Relaxed surfaces of BaNiIn2 (Cmcm)

Miller indices refer to the conventional cell with roughly a = 4.5 Å, b = 11.8 Å, c = 7.9 Å. A slab's termination, or an adsorbate's site, needn't be the most stable one. Unless it was free, the lattice is the bulk crystal's, which may come from another functional.

A (010) slab (6 Ba, 12 In and 6 Ni atoms), relaxed in r2SCAN:
24
Lattice="4.4227 0 0 0 7.7612 0 0 0 32.9196" pbc="T T F"
Ba 0 5.821 8.131
In 2.211 0.487 9.502
In 2.211 3.393 9.502
Ni 0 1.94 10.165
Ni 2.211 5.821 10.652
In 0 4.322 11.38
In 0 7.32 11.38
Ba 2.211 1.94 12.938
Ba 2.211 5.821 13.956
In 0 0.446 15.551
In 0 3.434 15.551
Ni 2.211 1.94 16.151
Ni 0 5.821 16.768
In 2.211 4.327 17.369
In 2.211 7.315 17.369
Ba 0 1.94 18.963
Ba 0 5.821 19.981
In 2.211 0.441 21.54
In 2.211 3.439 21.54
Ni 0 1.94 22.267
Ni 2.211 5.821 22.755
In 0 4.368 23.417
In 0 7.274 23.417
Ba 2.211 1.94 24.789

A (112) slab (8 Ba, 16 In and 8 Ni atoms), relaxed in r2SCAN:
32
Lattice="6.4348 0 0 3.0398 11.3682 0 0 0 25.9556" pbc="T T F"
In 3.466 1.357 7.963
Ba 6.153 3.921 8.282
Ba 8.485 9.521 8.441
In 5.199 7.776 8.519
Ni 5.577 10.354 8.524
In 2.965 5.846 8.836
Ni 2.592 3.317 9.456
In 1.119 0.888 9.655
Ni 3.883 7.332 10.929
In 5.23 9.653 10.932
Ba 4.395 1.074 11.431
In 3.837 4.636 11.396
Ba 6.988 6.484 11.546
In 1.207 2.982 11.715
Ni 0.967 0.266 12.275
In 2.638 9.236 12.351
In 3.797 6.66 13.605
Ni 2.428 4.262 13.68
In 2.188 1.545 14.24
Ba 5.881 9.412 14.409
Ba 5.435 3.454 14.524
In 9.033 11.26 14.559
In 7.639 6.243 15.024
Ni 2.551 8.564 15.027
In 2.276 3.64 16.301
Ni 0.803 1.21 16.5
In 3.47 10.05 17.12
Ni 7.293 5.541 17.432
In 7.67 8.12 17.437
Ba 4.385 6.374 17.515
Ba 3.677 0.606 17.674
In 6.363 3.171 17.992

A (041) slab (8 Ba, 16 In and 8 Ni atoms), relaxed in r2SCAN:
32
Lattice="4.4227 0 0 2.2113 16.6571 0 0 0 25.6142" pbc="T T F"
In 2.211 15.69 8.101
In 2.211 3.101 8.277
Ba 4.423 10.287 8.344
Ni 4.423 1.688 8.601
Ba 4.423 5.878 8.877
In 2.211 12.928 8.972
Ni 4.423 14.495 9.072
In 2.211 0.436 9.356
In 2.211 8.325 10.413
Ni 2.211 11.016 10.818
In 4.423 12.718 11.025
Ba 4.423 2.746 11.402
Ni 4.423 7.131 11.686
In 2.211 5.541 11.753
Ba 2.211 15.499 11.762
In 4.423 9.818 11.899
In 2.211 1.144 13.715
Ni 2.211 3.83 13.928
In 4.423 5.42 13.862
Ba 2.211 12.119 13.852
Ba 2.211 8.216 14.212
In 4.423 14.9 14.589
Ni 2.211 16.602 14.796
In 4.423 2.637 15.201
In 4.423 10.526 16.258
Ni 4.423 13.124 16.543
In 2.211 14.69 16.642
Ba 2.211 5.083 16.737
Ni 2.211 9.273 17.013
Ba 2.211 0.674 17.27
In 4.423 7.86 17.337
In 2.211 11.928 17.514

A (130) slab (8 Ba, 16 In and 8 Ni atoms), relaxed in r2SCAN:
32
Lattice="7.7612 0 0 0 8.9737 0 0 0 26.6567" pbc="T T F"
Ba 5.821 3.729 8.491
Ni 5.821 7.051 8.451
In 0.504 6.353 8.741
In 3.377 6.353 8.741
In 4.31 0.198 8.928
In 7.331 0.198 8.928
Ba 1.94 2.894 9.27
Ni 1.94 8.368 9.815
Ni 5.821 1.526 10.775
Ba 5.821 6.852 11.436
In 0.449 0.626 11.767
In 3.431 0.626 11.767
In 4.308 3.522 11.875
In 7.334 3.522 11.875
Ba 1.94 6.223 12.313
Ni 1.94 2.657 12.821
Ni 5.821 4.717 13.836
Ba 5.821 1.152 14.344
In 0.427 3.852 14.782
In 3.453 3.852 14.782
In 4.33 6.748 14.89
In 7.312 6.748 14.89
Ba 1.94 0.522 15.221
Ni 1.94 5.849 15.882
Ni 5.821 7.98 16.842
Ba 5.821 4.481 17.386
In 0.43 7.176 17.729
In 3.451 7.176 17.729
In 4.384 1.021 17.915
In 7.257 1.021 17.915
Ni 1.94 0.323 18.206
Ba 1.94 3.645 18.165
